Relaxed structures from a DFT study of N on O's site in amorphous InGaZnO4 (cooled at 270 K/ps)

They can include metastable forms and reference structures, such as a clean host or a free molecule. Learned potentials proposed many of the starting structures, and made any amorphous part.

A periodic cell (24 Ga, 24 In, 96 O and 24 Zn atoms), relaxed in r2SCAN:
168
Lattice="12.9055 0 0 0 12.9055 0 0 0 12.9055" pbc="T T T"
Zn 10.929 11.09 0.039
Zn 11.687 1.904 0.115
O 5.984 9.637 0.127
In 10.177 7.698 0.248
O 0.44 0.935 0.526
Ga 3.965 2.764 0.47
O 2.913 9.928 0.693
Zn 1.341 11.256 0.789
O 10.574 5.689 0.941
In 3.568 6.283 0.862
In 0.36 6.945 0.906
O 12.507 10.612 0.948
O 5.453 12.431 0.945
O 7.948 3.892 1.12
O 1.03 4.946 1.146
O 9.158 11.222 1.087
O 8.412 8.547 1.2
In 9.469 0.433 1.511
O 10.5 2.449 1.677
O 5.361 2.727 1.723
Zn 9.694 4.225 1.786
O 11.616 7.985 1.812
In 6.469 8.672 1.981
Ga 1.3 1.196 2.131
O 2.867 2.297 2.083
O 4.584 7.794 2.091
O 1.896 7.666 2.249
Ga 3.158 9.021 2.262
Ga 6.761 3.678 2.407
O 1.82 12.374 2.355
Zn 12.144 9.709 2.573
Zn 8.998 9.993 2.645
Zn 6.35 12.043 2.632
O 3.622 5.209 2.671
O 7.919 0.307 2.908
In 1.798 4.152 2.916
Zn 10.808 6.62 3.05
O 11.066 0.259 3.054
O 0.455 2.494 3.112
O 7.047 10.29 3.248
O 6.524 5.195 3.429
In 4.547 1.915 3.45
O 9.473 5.179 3.546
In 11.381 2.279 3.649
O 3.645 10.037 3.667
O 10.585 10.262 3.825
O 12.514 6.318 3.898
In 4.721 6.478 3.903
O 9.245 7.78 3.887
O 4.826 12.799 3.866
O 6.729 2.577 3.995
O 6.55 7.661 3.973
O 0.514 9.406 3.991
In 2.834 11.874 4.043
Ga 7.99 6.335 4.053
In 1.324 7.498 4.265
Ga 10.965 11.983 4.412
Ga 8.01 1.238 4.469
O 9.453 2.44 4.75
O 1.728 5 4.829
O 2.242 0.737 5.003
O 3.33 7.738 5.035
O 4.208 3.077 5.137
O 11.743 3.983 5.153
In 6.792 9.273 5.29
O 12.614 11.884 5.329
In 6.27 4.022 5.505
Ga 0.028 5.455 5.518
In 10.178 8.699 5.478
O 9.681 12.742 5.512
In 9.785 4.554 5.621
Ga 0.343 10.173 5.629
Zn 5.485 12.27 5.65
Ga 3.546 9.474 5.707
O 7.929 5.485 5.801
O 4.939 5.586 5.825
O 7.129 0.403 5.914
O 12.231 1.525 5.872
O 5.158 10.403 5.916
O 2.131 10.685 5.884
Ga 0.751 0.35 6.019
O 8.578 9.967 6.027
Zn 3.121 4.626 6.095
Zn 3.294 1.827 6.302
O 0.589 7.189 6.287
Zn 10.186 1.448 6.352
O 10.37 6.721 6.533
O 11.836 9.41 6.564
Ga 12.205 3.084 6.894
O 6.631 7.952 7.013
In 8.642 11.75 7.043
O 4.646 0.485 7.133
O 6.715 2.973 7.197
O 10.288 3.128 7.342
O 0.092 4.685 7.283
In 4.866 6.967 7.443
Zn 8.486 6.655 7.482
O 2.415 3.003 7.557
Zn 11.905 7.469 7.618
O 3.47 8.708 7.597
O 1.63 0.405 7.668
Ga 6.429 1.205 7.678
O 3.137 5.832 7.734
Zn 1.935 7.379 7.698
O 10.322 11.8 8.206
Ga 3.341 12.799 8.306
Zn 11.347 10.203 8.39
O 7.328 12.609 8.375
O 12.513 2.187 8.555
O 8.719 8.275 8.59
O 7.935 5.296 8.834
Zn 3.089 4.33 8.889
Ga 6.982 8.629 8.94
O 6.033 10.286 8.925
O 12.829 11.342 8.892
Ga 1.478 1.964 8.952
Zn 6.645 3.797 9.034
Ga 0.257 5.134 9.084
O 0.668 6.907 9.082
Ga 4.284 9.584 9.116
O 3.228 11.172 9.066
In 11.776 0.168 9.156
O 11.399 8.495 9.219
O 5.31 7.762 9.403
O 6.272 1.814 9.471
In 10.547 3.151 9.497
O 3.235 1.263 9.592
O 11.463 4.987 9.707
O 4.667 3.975 9.836
O 10.177 1.206 9.911
Ga 6.74 11.729 9.88
O 1.461 3.994 9.969
Zn 9.731 8.315 10.224
In 1.45 11.272 10.217
O 0.736 0.64 10.344
Ga 4.689 2.135 10.319
Zn 12.778 8.056 10.526
Ga 8.349 5.389 10.616
O 7.297 8.707 10.896
O 4.113 9.447 11.041
O 1.063 9.456 11.008
O 8.185 11.585 10.992
O 5.504 12.325 11.128
O 9.434 3.863 11.164
O 6.897 4.435 11.223
Zn 9.213 0.29 11.282
O 9.429 6.661 11.335
Zn 5.107 5.087 11.426
Ga 5.609 8.312 11.509
In 11.101 5.128 11.853
O 10.118 9.444 11.919
Ga 1.554 0.805 11.977
O 12.336 3.436 12.028
O 12.12 7.01 12.036
Zn 2.491 8.685 11.953
O 5.155 2.01 12.099
In 1.451 4.103 12.149
O 2.358 12.027 12.069
O 2.529 2.294 12.185
Zn 7.863 3.098 12.279
O 5.114 6.784 12.329
In 8.107 10.045 12.424
Ga 6.21 0.536 12.507
O 2.066 6.93 12.479
In 4.391 11.097 12.538
O 10.663 0.194 12.637
O 7.934 1.162 12.613
O 3.655 4.472 12.684

A periodic cell (24 Ga, 24 In, 96 O and 24 Zn atoms), relaxed in r2SCAN:
168
Lattice="12.9055 0 0 0 12.9055 0 0 0 12.9055" pbc="T T T"
Zn 11.72 1.918 0.094
In 10.198 7.697 0.241
O 6.003 9.64 0.158
O 0.478 0.937 0.512
Ga 4.017 2.786 0.495
O 2.886 9.909 0.669
Zn 1.34 11.295 0.797
O 10.62 5.687 0.947
In 3.577 6.292 0.903
In 0.361 6.924 0.9
O 12.522 10.589 0.866
O 5.426 12.424 0.952
O 7.914 3.966 1.14
O 9.193 11.239 1.05
O 1.103 4.966 1.179
O 8.437 8.558 1.213
In 9.484 0.443 1.449
O 10.511 2.44 1.64
Zn 9.708 4.215 1.738
O 5.415 2.728 1.752
O 11.631 7.974 1.796
In 6.497 8.66 2.004
Ga 1.344 1.212 2.11
O 2.911 2.304 2.083
O 4.607 7.796 2.118
O 1.925 7.641 2.245
Ga 3.163 9.018 2.248
O 1.851 12.387 2.353
Ga 6.814 3.653 2.489
Zn 12.183 9.692 2.508
Zn 9.029 10.007 2.604
Zn 6.364 12.028 2.619
O 3.653 5.208 2.714
O 7.913 0.306 2.837
O 11.146 0.21 2.915
In 1.821 4.162 2.955
O 0.499 2.488 3.111
Zn 10.794 6.61 3.053
O 7.087 10.286 3.272
In 4.587 1.903 3.456
O 9.436 5.143 3.519
In 11.432 2.21 3.614
O 6.541 5.149 3.551
O 3.648 10.029 3.654
O 10.615 10.21 3.787
O 12.491 6.358 3.905
In 4.755 6.47 3.945
O 9.272 7.748 3.938
O 0.543 9.387 3.942
O 4.855 12.789 3.864
O 6.585 7.644 3.997
In 2.867 11.875 4.035
O 6.796 2.529 4.055
Ga 8.021 6.321 4.127
In 1.359 7.466 4.267
Ga 10.999 11.954 4.281
Ga 8.112 1.121 4.458
O 9.539 2.314 4.63
O 1.685 5.058 4.847
O 2.303 0.729 5.034
O 4.215 3.077 5.127
O 11.732 3.992 5.127
O 3.373 7.736 5.073
O 12.65 11.907 5.218
In 6.815 9.281 5.307
O 9.606 12.687 5.264
In 6.249 3.984 5.548
In 9.689 4.235 5.468
Ga 12.841 5.522 5.544
In 10.228 8.719 5.495
Ga 0.365 10.189 5.552
Ga 3.553 9.481 5.718
Zn 5.489 12.274 5.652
O 12.281 1.524 5.805
O 7.153 0.373 5.935
O 8.014 5.421 5.879
O 4.922 5.552 5.878
O 5.157 10.417 5.895
O 2.14 10.7 5.866
Ga 0.782 0.345 5.997
Zn 3.068 4.638 6.109
O 8.603 9.924 6.163
Zn 3.355 1.826 6.313
O 0.581 7.272 6.266
Zn 10.459 1.04 6.53
O 10.483 6.851 6.568
O 11.866 9.583 6.601
Ga 12.166 3.086 6.858
In 8.636 11.819 6.944
O 6.495 8.026 6.995
O 4.656 0.458 7.156
O 10.257 2.961 7.22
O 6.686 2.952 7.263
O 0.046 4.696 7.27
In 4.764 6.997 7.421
O 2.434 2.985 7.549
Zn 8.766 6.409 7.524
O 3.402 8.735 7.63
O 1.574 0.293 7.699
Ga 6.439 1.165 7.724
O 3.048 5.854 7.745
Zn 1.85 7.404 7.745
Zn 11.906 7.601 7.688
O 10.536 12.322 7.8
Zn 11.391 10.491 8.328
Ga 3.325 12.771 8.31
O 7.367 12.562 8.388
O 12.559 2.21 8.486
O 8.57 7.886 8.706
Ga 1.479 1.948 8.898
Zn 3.061 4.35 8.902
O 8.398 4.866 8.899
Ga 6.901 8.557 8.873
O 5.981 10.259 8.909
O 0.459 6.931 9.028
Zn 6.671 3.711 9.123
Ga 0.149 5.115 9.08
Ga 4.22 9.586 9.146
O 3.139 11.168 9.101
O 11.288 8.743 9.192
In 10.021 3.393 9.298
In 11.7 0.471 9.422
O 5.269 7.699 9.417
O 6.264 1.746 9.522
O 3.243 1.254 9.566
O 11.365 4.929 9.712
O 12.312 11.453 9.695
O 4.652 3.959 9.834
O 9.963 1.426 9.888
Ga 6.741 11.664 9.882
O 1.445 4.109 9.981
Zn 9.676 8.355 10.216
O 0.774 0.78 10.349
Ga 4.664 2.125 10.34
In 1.356 11.303 10.259
Zn 12.656 8.143 10.498
Ga 8.391 5.394 10.72
O 1.209 9.342 10.729
O 7.278 8.799 10.861
O 8.222 11.594 10.958
O 6.87 4.466 11.135
O 4.134 9.443 11.061
O 5.522 12.286 11.144
Zn 9.144 0.371 11.257
O 9.421 3.89 11.355
Zn 5.077 5.135 11.395
O 9.417 6.712 11.364
Ga 5.632 8.328 11.523
In 11.154 5.084 11.859
Zn 2.488 8.642 11.907
O 10.115 9.446 11.915
Ga 1.608 0.858 11.973
O 12.123 7.022 12.007
O 5.194 2.023 12.11
O 12.438 3.47 12.117
In 1.521 4.164 12.148
O 2.34 12.041 12.058
O 2.601 2.332 12.171
Zn 7.818 3.122 12.332
O 5.134 6.802 12.346
In 8.119 10.066 12.425
O 10.678 0.222 12.531
Ga 6.202 0.517 12.517
O 2.081 6.898 12.477
In 4.382 11.077 12.547
O 7.915 1.172 12.644
O 3.712 4.494 12.714
Zn 10.96 11.118 12.831

A periodic cell (24 Ga, 24 In, 1 N, 95 O and 24 Zn atoms, charge +1), relaxed in r2SCAN:
168
Lattice="12.9055 0 0 0 12.9055 0 0 0 12.9055" pbc="T T T"
Zn 11.792 1.7 0.123
O 5.998 9.633 0.153
In 10.163 7.67 0.264
O 0.568 0.795 0.594
Ga 4.071 2.784 0.58
O 2.846 9.912 0.631
O 10.749 5.59 0.821
Zn 1.281 11.389 0.824
In 3.621 6.328 0.908
In 0.293 6.813 0.923
O 12.515 10.556 0.858
O 5.412 12.409 0.983
O 0.9 4.771 1.051
O 9.173 11.224 1.067
O 7.988 3.904 1.175
O 8.422 8.535 1.231
In 9.444 0.434 1.435
O 10.601 2.41 1.528
Zn 9.793 4.205 1.725
O 5.453 2.731 1.829
O 11.578 7.944 1.806
In 6.478 8.687 2.014
O 4.58 7.832 2.119
Ga 1.412 1.191 2.173
O 2.943 2.32 2.161
O 1.885 7.65 2.187
Ga 3.117 9.051 2.227
O 1.901 12.363 2.416
Ga 6.875 3.645 2.53
Zn 12.15 9.688 2.505
Zn 9.014 10.01 2.633
O 3.579 5.25 2.711
Zn 6.339 12.052 2.667
O 11.101 0.181 2.897
O 7.904 0.306 2.871
In 1.762 4.169 2.902
O 0.502 2.467 3.111
Zn 10.802 6.722 3.202
O 7.074 10.3 3.285
O 9.459 5.245 3.447
In 4.612 1.935 3.543
O 6.55 5.173 3.526
In 11.439 2.169 3.574
O 3.607 10.024 3.657
O 12.574 6.298 3.783
O 10.594 10.246 3.829
In 4.756 6.48 3.926
O 0.492 9.393 3.946
O 4.848 12.812 3.928
O 6.567 7.672 3.995
O 9.25 7.819 3.989
O 6.796 2.553 4.123
Ga 8.008 6.366 4.106
In 2.877 11.885 4.12
In 1.369 7.498 4.224
Ga 10.973 11.993 4.322
O 9.498 2.401 4.384
Ga 8.131 1.13 4.49
O 1.689 5.002 4.825
O 2.276 0.723 5.139
O 11.714 4.038 5.076
O 3.363 7.727 5.062
O 4.221 3.098 5.221
In 6.802 9.317 5.31
O 12.621 11.929 5.266
O 9.631 12.798 5.348
In 9.662 4.223 5.362
Ga 12.875 5.528 5.491
In 6.272 4.005 5.605
In 10.186 8.82 5.556
Ga 0.345 10.205 5.557
O 12.249 1.542 5.749
Ga 3.538 9.474 5.714
Zn 5.464 12.298 5.729
O 8.031 5.435 5.846
O 4.96 5.59 5.862
O 5.129 10.43 5.896
O 2.121 10.686 5.885
O 7.134 0.4 5.973
Zn 3.112 4.691 6.044
Ga 0.738 0.369 6.086
O 0.572 7.275 6.194
O 8.562 10.012 6.189
Zn 3.297 1.868 6.381
O 10.473 6.946 6.567
Zn 10.568 0.99 6.71
O 11.879 9.622 6.66
Ga 12.109 3.131 6.771
O 6.523 8.039 6.991
In 8.617 11.888 7.004
O 10.183 2.969 7.124
O 4.587 0.484 7.226
O 0.029 4.715 7.225
O 6.647 2.975 7.339
In 4.781 7.021 7.407
Zn 8.768 6.431 7.491
O 3.405 8.731 7.617
O 2.4 2.985 7.664
O 3.052 5.871 7.691
Zn 1.843 7.419 7.678
Zn 11.887 7.708 7.667
O 1.46 0.344 7.829
Ga 6.368 1.184 7.774
O 10.529 12.31 7.926
O 12.428 2.234 8.375
Zn 11.455 10.601 8.415
O 7.331 12.608 8.437
Ga 3.224 12.834 8.377
O 8.591 7.888 8.71
Zn 3.105 4.397 8.87
O 8.386 4.885 8.871
O 0.407 6.991 8.94
Ga 6.924 8.566 8.868
O 5.996 10.258 8.916
Ga 1.333 2.128 8.996
Ga 0.151 5.182 9.003
Ga 4.24 9.577 9.133
O 3.17 11.163 9.069
In 9.968 3.39 9.206
Zn 6.591 3.67 9.2
O 11.295 8.854 9.235
O 5.281 7.707 9.405
In 11.687 0.59 9.617
O 6.117 1.725 9.565
O 11.408 4.858 9.7
O 12.507 11.621 9.723
O 3.068 1.195 9.751
O 9.836 1.436 9.828
O 4.578 3.933 9.932
Ga 6.706 11.674 9.903
O 1.467 4.28 9.97
Zn 9.663 8.408 10.221
In 1.464 11.102 10.282
Ga 4.542 2.09 10.447
Zn 12.631 8.127 10.482
N 0.396 1.616 10.733
Ga 8.366 5.4 10.676
O 1.288 9.166 10.68
O 7.296 8.779 10.866
O 8.196 11.574 10.964
O 6.876 4.448 11.136
O 4.122 9.432 11.058
Zn 9.098 0.359 11.229
O 5.499 12.282 11.183
O 9.431 3.89 11.309
O 9.423 6.697 11.343
Zn 5.091 5.123 11.434
Ga 5.638 8.337 11.506
O 12.744 2.743 11.589
In 11.083 5.171 11.725
Zn 2.515 8.535 11.948
O 10.099 9.419 11.941
Ga 1.632 0.885 11.965
O 12.138 7.017 11.979
O 2.293 12.05 11.996
In 1.667 4.195 12.08
O 5.239 2.038 12.171
O 2.683 2.325 12.257
Zn 7.855 3.111 12.347
O 5.135 6.813 12.334
In 8.106 10.062 12.442
O 10.66 0.14 12.471
O 2.058 6.771 12.492
Ga 6.2 0.505 12.556
In 4.377 11.061 12.567
O 7.926 1.151 12.669
O 3.767 4.495 12.791
Zn 10.943 11.08 12.841

A periodic cell (24 Ga, 24 In, 1 N, 95 O and 24 Zn atoms, charge +1), relaxed in HSE06:
168
Lattice="12.9055 0 0 0 12.9055 0 0 0 12.9055" pbc="T T T"
Zn 11.798 1.686 0.117
O 6.009 9.634 0.163
In 10.152 7.666 0.283
O 0.582 0.79 0.584
Ga 4.064 2.791 0.584
O 2.874 9.95 0.645
O 10.693 5.6 0.802
Zn 1.278 11.413 0.833
In 3.641 6.333 0.901
In 0.328 6.849 0.898
O 12.515 10.564 0.876
O 0.899 4.801 1.028
O 5.422 12.407 0.969
O 9.153 11.238 1.059
O 7.973 3.887 1.178
O 8.421 8.544 1.239
In 9.443 0.439 1.435
O 10.598 2.399 1.527
Zn 9.779 4.195 1.715
O 5.429 2.752 1.849
O 11.597 7.919 1.797
In 6.489 8.693 2.021
O 4.594 7.846 2.114
Ga 1.411 1.215 2.162
O 2.934 2.344 2.176
O 1.869 7.704 2.2
Ga 3.131 9.061 2.226
O 1.886 12.391 2.433
Ga 6.863 3.656 2.533
Zn 12.138 9.673 2.506
Zn 8.996 10.042 2.629
O 3.548 5.297 2.712
Zn 6.338 12.069 2.662
O 11.086 0.18 2.906
O 7.911 0.317 2.87
In 1.733 4.197 2.885
O 0.475 2.491 3.067
Zn 10.841 6.677 3.199
O 7.061 10.304 3.284
O 6.555 5.192 3.513
O 9.47 5.219 3.452
In 4.599 1.956 3.553
In 11.436 2.156 3.569
O 3.58 10.043 3.659
O 12.631 6.244 3.762
O 10.573 10.255 3.83
In 4.768 6.496 3.912
O 4.836 12.838 3.926
O 6.588 7.678 3.992
O 9.289 7.782 3.991
O 0.442 9.386 3.976
O 6.807 2.574 4.125
Ga 8.029 6.357 4.102
In 2.876 11.903 4.114
In 1.35 7.524 4.214
Ga 10.964 11.995 4.327
O 9.515 2.388 4.399
Ga 8.132 1.137 4.489
O 1.696 4.897 4.84
O 3.353 7.733 5.031
O 2.279 0.726 5.147
O 11.711 4.046 5.101
O 4.247 3.088 5.245
In 6.793 9.314 5.313
O 12.605 11.938 5.285
In 9.668 4.205 5.36
O 9.63 12.798 5.356
Ga 0.017 5.489 5.489
In 10.173 8.828 5.547
In 6.283 4.01 5.607
Ga 0.334 10.222 5.568
O 12.259 1.551 5.743
Ga 3.529 9.478 5.696
Zn 5.462 12.303 5.723
O 8.046 5.412 5.835
O 4.985 5.609 5.838
O 5.125 10.428 5.87
O 2.113 10.688 5.87
O 7.138 0.4 5.966
Zn 3.154 4.705 6.019
Ga 0.741 0.374 6.082
O 0.586 7.232 6.169
O 8.552 10.018 6.174
Zn 3.296 1.872 6.399
O 10.449 6.989 6.581
Zn 10.586 0.981 6.715
O 11.874 9.617 6.659
Ga 12.106 3.129 6.783
O 6.517 8.044 6.987
In 8.613 11.888 6.992
O 10.191 2.967 7.14
O 4.592 0.478 7.231
O 0.036 4.698 7.248
O 6.635 2.972 7.333
In 4.782 7.031 7.39
Zn 8.769 6.427 7.492
O 3.405 8.722 7.597
O 2.402 2.953 7.718
O 3.086 5.851 7.679
Zn 1.85 7.382 7.655
Zn 11.873 7.721 7.667
O 1.491 0.327 7.819
Ga 6.37 1.181 7.77
O 10.499 12.304 7.931
O 12.436 2.176 8.353
Zn 11.447 10.604 8.417
O 7.321 12.592 8.419
Ga 3.252 12.807 8.385
O 8.555 7.853 8.741
Zn 3.072 4.393 8.894
O 8.398 4.867 8.869
O 0.391 7.003 8.912
Ga 6.906 8.558 8.875
O 5.993 10.251 8.918
Ga 1.336 2.036 8.966
Ga 0.145 5.193 9.02
Ga 4.244 9.555 9.13
O 3.164 11.134 9.06
In 9.97 3.386 9.216
Zn 6.583 3.666 9.196
O 11.277 8.862 9.249
O 5.258 7.714 9.384
In 11.693 0.589 9.626
O 6.124 1.72 9.559
O 11.413 4.835 9.719
O 12.535 11.642 9.681
O 3.09 1.15 9.767
O 9.864 1.442 9.853
O 4.572 3.919 9.931
Ga 6.713 11.664 9.896
O 1.471 4.389 10.029
Zn 9.651 8.402 10.228
In 1.467 11.102 10.272
Ga 4.552 2.082 10.438
Zn 12.634 8.131 10.475
N 0.411 1.609 10.722
Ga 8.365 5.399 10.661
O 1.273 9.187 10.704
O 7.28 8.785 10.873
O 8.197 11.562 10.96
O 6.876 4.456 11.122
O 4.137 9.437 11.063
Zn 9.098 0.349 11.237
O 5.513 12.272 11.182
O 9.43 3.9 11.303
O 9.408 6.698 11.347
Zn 5.087 5.111 11.435
Ga 5.639 8.346 11.534
O 12.767 2.708 11.562
In 11.055 5.208 11.719
Ga 1.643 0.877 11.953
O 12.146 7.009 11.977
Zn 2.519 8.589 11.966
O 10.088 9.405 11.967
O 2.284 12.043 11.978
In 1.655 4.167 12.089
O 5.219 2.028 12.174
O 2.67 2.321 12.283
Zn 7.859 3.121 12.341
O 5.146 6.809 12.333
In 8.106 10.06 12.441
O 10.654 0.133 12.484
Ga 6.199 0.508 12.546
O 2.089 6.836 12.532
In 4.396 11.064 12.564
O 7.919 1.154 12.657
O 3.753 4.497 12.793
Zn 10.937 11.072 12.863

A periodic cell (24 Ga, 24 In, 96 O and 24 Zn atoms), relaxed in HSE06:
168
Lattice="12.9055 0 0 0 12.9055 0 0 0 12.9055" pbc="T T T"
Zn 11.721 1.918 0.113
In 10.192 7.683 0.246
O 6.013 9.642 0.166
O 0.492 0.939 0.505
Ga 4.008 2.794 0.497
O 2.908 9.941 0.681
Zn 1.342 11.317 0.804
O 10.591 5.686 0.936
In 3.598 6.299 0.897
In 0.381 6.944 0.885
O 12.524 10.607 0.889
O 5.435 12.417 0.937
O 9.174 11.248 1.05
O 7.902 3.952 1.149
O 1.099 4.986 1.166
O 8.435 8.559 1.215
In 9.486 0.445 1.461
O 10.505 2.435 1.66
Zn 9.694 4.211 1.741
O 5.394 2.741 1.771
O 11.642 7.955 1.78
In 6.508 8.663 2.008
Ga 1.345 1.231 2.103
O 2.905 2.324 2.092
O 4.621 7.809 2.114
O 1.916 7.676 2.247
Ga 3.175 9.024 2.242
O 1.848 12.412 2.363
Ga 6.803 3.658 2.496
Zn 12.171 9.675 2.508
Zn 9.013 10.021 2.6
Zn 6.367 12.04 2.611
O 3.631 5.246 2.715
O 7.92 0.316 2.84
O 11.135 0.213 2.929
In 1.8 4.186 2.937
O 0.483 2.505 3.087
Zn 10.82 6.587 3.056
O 7.075 10.284 3.27
In 4.572 1.92 3.464
O 9.445 5.124 3.529
In 11.434 2.203 3.615
O 6.545 5.155 3.55
O 3.624 10.043 3.65
O 10.598 10.214 3.787
O 12.536 6.301 3.873
In 4.767 6.48 3.933
O 9.297 7.721 3.943
O 4.847 12.813 3.86
O 6.602 7.645 3.995
O 0.506 9.373 3.957
In 2.872 11.888 4.023
O 6.804 2.543 4.061
Ga 8.038 6.309 4.129
In 1.346 7.477 4.248
Ga 10.989 11.951 4.285
Ga 8.112 1.127 4.46
O 9.553 2.299 4.644
O 1.695 4.99 4.851
O 2.305 0.728 5.031
O 3.366 7.739 5.04
O 4.233 3.066 5.149
O 11.73 3.988 5.146
O 12.635 11.907 5.227
In 6.803 9.275 5.308
O 9.605 12.683 5.271
In 9.695 4.211 5.465
Ga 12.878 5.493 5.534
In 10.205 8.732 5.492
In 6.258 3.986 5.552
Ga 0.356 10.193 5.55
Zn 5.49 12.277 5.642
Ga 3.543 9.482 5.697
O 12.297 1.527 5.812
O 2.131 10.698 5.844
O 7.157 0.371 5.931
O 8.033 5.395 5.874
O 4.945 5.566 5.858
O 5.151 10.413 5.866
Ga 0.787 0.337 5.983
Zn 3.105 4.644 6.088
O 0.586 7.244 6.229
O 8.585 9.934 6.155
Zn 3.353 1.82 6.327
Zn 10.475 1.034 6.526
O 10.46 6.899 6.576
O 11.859 9.577 6.592
Ga 12.172 3.087 6.873
In 8.626 11.824 6.935
O 6.484 8.03 6.989
O 4.661 0.445 7.156
O 10.272 2.956 7.235
O 6.669 2.947 7.26
O 0.044 4.697 7.285
In 4.759 7.007 7.399
Zn 8.773 6.396 7.528
O 2.437 2.952 7.598
O 3.398 8.728 7.605
O 1.612 0.254 7.672
Ga 6.435 1.162 7.724
O 3.071 5.836 7.725
Zn 1.853 7.374 7.707
Zn 11.89 7.631 7.678
O 10.504 12.325 7.808
Zn 11.381 10.496 8.318
Ga 3.358 12.726 8.311
O 7.357 12.552 8.378
O 12.589 2.179 8.474
O 8.53 7.843 8.734
Ga 1.497 1.846 8.851
Zn 3.032 4.349 8.922
O 8.412 4.839 8.901
Ga 6.883 8.548 8.875
O 5.983 10.253 8.909
O 0.432 6.979 8.986
Zn 6.665 3.701 9.126
Ga 0.135 5.162 9.086
Ga 4.232 9.553 9.143
O 3.139 11.13 9.095
O 11.256 8.766 9.202
In 10.03 3.388 9.308
In 11.707 0.471 9.408
O 5.238 7.714 9.39
O 6.257 1.741 9.517
O 3.26 1.199 9.572
O 12.377 11.481 9.605
O 11.364 4.919 9.723
O 4.639 3.943 9.838
O 10.003 1.431 9.916
Ga 6.751 11.65 9.879
O 1.45 4.284 10.045
Zn 9.656 8.343 10.222
O 0.784 0.776 10.343
Ga 4.659 2.116 10.335
In 1.374 11.298 10.261
Zn 12.639 8.161 10.496
Ga 8.402 5.386 10.711
O 1.167 9.373 10.8
O 7.262 8.807 10.865
O 8.227 11.585 10.958
O 6.876 4.469 11.124
O 4.142 9.444 11.067
O 5.536 12.27 11.144
Zn 9.15 0.367 11.27
O 9.428 3.892 11.355
Zn 5.081 5.122 11.401
O 9.408 6.706 11.371
Ga 5.635 8.345 11.557
In 11.156 5.082 11.866
Zn 2.489 8.678 11.924
O 10.107 9.433 11.942
Ga 1.615 0.866 11.964
O 12.13 7.005 12.005
O 2.341 12.05 12.05
O 5.164 2.003 12.112
O 12.432 3.479 12.141
O 2.584 2.351 12.177
In 1.508 4.174 12.156
Zn 7.825 3.13 12.333
O 5.143 6.802 12.341
In 8.123 10.062 12.425
Ga 6.199 0.517 12.505
O 2.107 6.938 12.511
In 4.393 11.081 12.543
O 10.667 0.221 12.561
O 7.903 1.177 12.629
O 3.715 4.5 12.726
Zn 10.952 11.113 12.867
